Relaxed surfaces of CSiO4 (I-4)

Miller indices refer to the conventional cell with roughly a = 4.2 Å, c = 7.0 Å. A slab's termination, or an adsorbate's site, needn't be the most stable one. Unless it was free, the lattice is the bulk crystal's, which may come from another functional.

A (001) slab (10 C, 40 O and 10 Si atoms), relaxed in r2SCAN+rVV10 with the first 28 atoms held:
60
Lattice="4.3186 0 0 0 8.6372 0 0 0 30.0793" pbc="T T F"
O 3.102 1.51 11.681
O 1.217 2.808 11.681
O 3.102 5.829 11.681
O 1.217 7.127 11.681
Si 0 2.159 12.542
Si 0 6.478 12.542
O 0.649 0.943 13.404
O 3.67 3.376 13.404
O 0.649 5.261 13.404
O 3.67 7.695 13.404
C 0 0 14.178
C 0 4.319 14.178
O 3.376 0.649 14.952
O 0.943 3.67 14.952
O 3.376 4.968 14.952
O 0.943 7.988 14.952
Si 2.159 0 15.814
Si 2.159 4.319 15.814
O 1.51 1.217 16.676
O 2.808 3.102 16.676
O 1.51 5.535 16.676
O 2.808 7.42 16.676
C 2.159 2.159 17.45
C 2.159 6.478 17.45
O 3.102 1.51 18.224
O 1.217 2.808 18.224
O 3.102 5.829 18.224
O 1.217 7.127 18.224
O 0.498 0.958 6.8
O 0.495 5.263 6.793
C 0.062 0.38 7.734
C 0.06 4.692 7.732
O 3.155 0.587 8.23
O 3.154 4.904 8.23
O 0.748 3.767 8.479
O 0.749 8.087 8.476
Si 2.082 4.274 9.258
Si 2.083 8.593 9.257
O 2.766 3.053 10.079
O 2.766 7.371 10.079
O 1.486 1.169 10.177
O 1.486 5.488 10.177
C 2.144 2.133 10.905
C 2.144 6.452 10.906
Si 4.297 2.244 19.126
Si 0.022 6.395 19.07
O 0.862 5.203 19.743
O 3.587 7.44 20.033
O 0.429 1.007 20.146
O 3.895 3.365 20.173
C 0.334 4.442 20.792
C 0.864 0.478 21.219
O 2.126 0.462 21.388
O 3.746 5.202 21.422
Si 3.05 7.684 21.528
O 1.334 4.001 21.559
O 0.107 8.535 22.079
O 2.147 6.645 22.297
Si 2.452 4.922 22.497
O 2.745 4.348 23.858
